Relaxed surfaces of Te3Li4Ag2 (P-3m1)

Miller indices refer to the conventional cell with roughly a = 4.6 Å, c = 11.4 Å. A slab's termination, or an adsorbate's site, needn't be the most stable one. Unless it was free, the lattice is the bulk crystal's, which may come from another functional.

A (01-11) slab (6 Ag, 12 Li and 9 Te atoms), relaxed in r2SCAN+D4 with the first 9 atoms held:
27
Lattice="4.6017 0 0 -2.3009 12.0559 0 0 0 23.8481" pbc="T T F"
Li 0 0.048 10.961
Li 2.301 4.014 10.98
Ag 0 7.911 11.022
Te 2.301 1.317 11.924
Te 2.301 9.474 11.882
Te 0 5.217 11.966
Ag 2.301 6.779 12.826
Li 0 2.587 12.887
Li 0 10.677 12.868
Li 0 2.636 7.42
Li 0 10.804 7.411
Te 0 0.003 8.15
Te 2.301 3.861 8.066
Ag 2.301 6.636 8.124
Te 0 8.162 8.08
Li 2.301 9.397 9.127
Li 2.301 1.292 9.166
Ag 0 5.274 9.157
Li 2.301 1.343 14.682
Li 0 5.294 14.721
Ag 2.301 9.416 14.691
Te 0 2.632 15.699
Ag 0 8.055 15.725
Te 2.301 6.528 15.768
Te 0 10.829 15.782
Li 2.301 3.886 16.437
Li -2.301 12.054 16.428

A (01-12) slab (8 Ag, 16 Li and 12 Te atoms), relaxed in r2SCAN+D4 with the first 14 atoms held:
36
Lattice="4.6017 0 0 0 13.8921 0 0 0 27.4705" pbc="T T F"
Li 0 0.804 11.52
Ag 2.301 7.789 11.493
Te 2.301 2.286 12.103
Li 0 3.769 12.686
Ag 2.301 10.676 12.714
Te 0 12.414 13.119
Li 0 6.913 13.728
Li 2.301 13.839 13.742
Te 2.301 8.338 14.352
Li 2.301 3.09 14.784
Ag 0 10.075 14.757
Te 0 4.573 15.367
Li 2.301 6.056 15.95
Ag 0 12.963 15.978
Li 0 2.252 7.313
Te 2.301 3.734 7.561
Li 2.301 12.521 8.38
Ag 0 4.757 8.647
Te 0 13.879 8.829
Li 2.301 1.575 9.357
Te 2.301 10.165 9.755
Ag 0 8.682 10.098
Li 2.301 4.559 10.339
Li 0 11.62 10.479
Te 0 6.054 11.066
Te 2.301 0.805 16.405
Li 2.301 9.131 16.992
Li 0 2.301 17.131
Ag 2.301 12.07 17.372
Te 0 10.587 17.715
Li 0 5.284 18.113
Te 2.301 6.872 18.642
Ag 2.301 2.102 18.824
Li 0 8.23 19.09
Te 0 3.125 19.91
Li 2.301 4.608 20.157

A (01-14) slab (10 Ag, 20 Li and 15 Te atoms), relaxed in r2SCAN+D4 with the first 18 atoms held:
45
Lattice="4.6017 0 0 0 19.585 0 0 0 26.1349" pbc="T T F"
Ag 0 4.984 11.792
Te 2.301 9.887 11.783
Li 0 14.749 11.831
Li 0 1.66 11.876
Li 0 11.438 11.896
Te 2.301 16.341 11.886
Li 0 17.934 11.942
Te 2.301 3.211 11.989
Ag 0 8.114 11.981
Ag 2.301 8.228 14.107
Te 0 13.13 14.098
Li 2.301 17.993 14.146
Te 0 0 14.201
Li 2.301 4.903 14.191
Li 2.301 14.681 14.212
Li 2.301 1.592 14.257
Te 0 6.455 14.304
Ag 2.301 11.357 14.296
Li 0 8.442 7.247
Te 2.301 9.905 7.214
Li 0 11.397 7.398
Te 0 6.656 9.369
Li 2.301 8.309 9.503
Li 2.301 11.462 9.48
Te 0 19.453 9.513
Te 0 13.107 9.575
Li 2.301 14.482 9.838
Li 2.301 18.064 9.765
Ag 2.301 1.216 10.132
Ag 2.301 5.386 10.192
Li 0 8.594 15.982
Li 0 4.678 16.417
Te 2.301 16.394 16.41
Li 0 1.589 16.55
Te 2.301 3.282 16.496
Ag 0 11.631 16.582
Ag 0 14.57 16.583
Li 0 18.021 16.621
Te 2.301 9.709 16.651
Ag 2.301 14.271 18.226
Ag 2.301 18.423 18.263
Li 2.301 1.642 18.692
Li 2.301 11.505 18.682
Te 0 0.165 18.953
Te 0 12.973 19.12
